Relaxed crystal structures

YHfO2N (P212121), relaxed in r2SCAN:
{"group": "P2_12_12_1", "cell": {"a": 5.804, "b": 7.958, "c": 5.552}, "sites": [["Y", "4a", 0.0573, 0.2487, 0.2273], ["Hf", "4a", 0.0157, 0.0021, 0.7475], ["O", "4a", 0.4479, 0.2524, 0.3783], ["N", "4a", 0.2993, 0.0726, 0.9506], ["O", "4a", 0.6968, 0.9397, 0.5588]]}

LuYO3 (Cm), relaxed in r2SCAN:
{"group": "Cm", "cell": {"a": 13.931, "b": 3.429, "c": 8.515, "beta": 100.8}, "sites": [["Y", "2a", 0.6353, 0, 0.4875], ["Y", "2a", 0.365, 0, 0.5139], ["Lu", "2a", 0.6914, 0, 0.1385], ["Y", "2a", 0.3102, 0, 0.8675], ["Lu", "2a", 0.9693, 0, 0.1852], ["Lu", "2a", 0.0324, 0, 0.8176], ["O", "2a", 0.1267, 0, 0.2787], ["O", "2a", 0.8748, 0, 0.7226], ["O", "2a", 0.8256, 0, 0.0396], ["O", "2a", 0.1733, 0, 0.972], ["O", "2a", 0.7898, 0, 0.3775], ["O", "2a", 0.2095, 0, 0.624], ["O", "2a", 0.4698, 0, 0.3406], ["O", "2a", 0.5314, 0, 0.6629], ["O", "2a", 0.4985, 0, 0.0007]]}

YHfO2N (Pna21), relaxed in r2SCAN:
{"group": "Pna2_1", "cell": {"a": 5.794, "b": 5.561, "c": 7.971}, "sites": [["Y", "4a", 0.0581, 0.9761, 0.25], ["Hf", "4a", 0.0045, 0.5157, -0.0009], ["O", "4a", 0.4485, 0.1283, 0.2425], ["N", "4a", 0.3038, 0.694, 0.0618], ["O", "4a", 0.7032, 0.2986, 0.9254]]}

YHfO2N (Cm), relaxed in r2SCAN:
{"group": "Cm", "cell": {"a": 13.926, "b": 3.358, "c": 8.471, "beta": 102.79}, "sites": [["Y", "2a", 0.6353, 0, 0.4875], ["Y", "2a", 0.3702, 0, 0.5108], ["Hf", "2a", 0.6959, 0, 0.1302], ["Y", "2a", 0.3121, 0, 0.8654], ["Hf", "2a", 0.9733, 0, 0.1904], ["Hf", "2a", 0.0363, 0, 0.8138], ["O", "2a", 0.1255, 0, 0.2665], ["O", "2a", 0.8813, 0, 0.7306], ["O", "2a", 0.83, 0, 0.0492], ["N", "2a", 0.1742, 0, 0.9788], ["O", "2a", 0.7855, 0, 0.3626], ["O", "2a", 0.2203, 0, 0.6147], ["N", "2a", 0.469, 0, 0.3269], ["N", "2a", 0.539, 0, 0.6759], ["O", "2a", 0.4983, 0, 0.0024]]}

YHfO2N (P1), relaxed in r2SCAN:
{"group": "P1", "cell": {"a": 5.768, "b": 8.073, "c": 5.53, "alpha": 90.17, "beta": 88.5, "gamma": 90.01}, "sites": [["Y", "1a", 0.057, 0.25, 0.977], ["Y", "1a", 0.4575, 0.7521, 0.4958], ["Y", "1a", 0.9347, 0.7465, 0.0163], ["Y", "1a", 0.5566, 0.2496, 0.5017], ["Hf", "1a", 0.0183, 0.9889, 0.5049], ["Hf", "1a", 0.4945, 0.0043, 0.9912], ["Hf", "1a", 0.9919, 0.505, 0.4908], ["Hf", "1a", 0.5005, 0.4863, 0.0081], ["N", "1a", 0.4428, 0.2429, 0.1135], ["N", "1a", 0.0479, 0.7408, 0.6117], ["O", "1a", 0.5566, 0.7417, 0.8764], ["O", "1a", 0.9492, 0.2373, 0.3711], ["N", "1a", 0.3174, 0.0514, 0.6781], ["O", "1a", 0.2, 0.9196, 0.1837], ["N", "1a", 0.687, 0.5528, 0.3024], ["O", "1a", 0.7979, 0.4225, 0.7924], ["O", "1a", 0.704, 0.9294, 0.2925], ["O", "1a", 0.8158, 0.0537, 0.8091], ["O", "1a", 0.2973, 0.4271, 0.6832], ["O", "1a", 0.1752, 0.5465, 0.1626]]}

YHfN2F (Pna21), relaxed in r2SCAN:
{"group": "Pna2_1", "cell": {"a": 5.878, "b": 5.891, "c": 7.963}, "sites": [["Y", "4a", 0.0536, 1.0381, 0.245], ["Hf", "4a", 0.0268, 0.5476, 0.0072], ["N", "4a", 0.4448, 0.0988, 0.2415], ["N", "4a", 0.3483, 0.6598, 0.0397], ["F", "4a", 0.672, 0.3206, 0.9408]]}
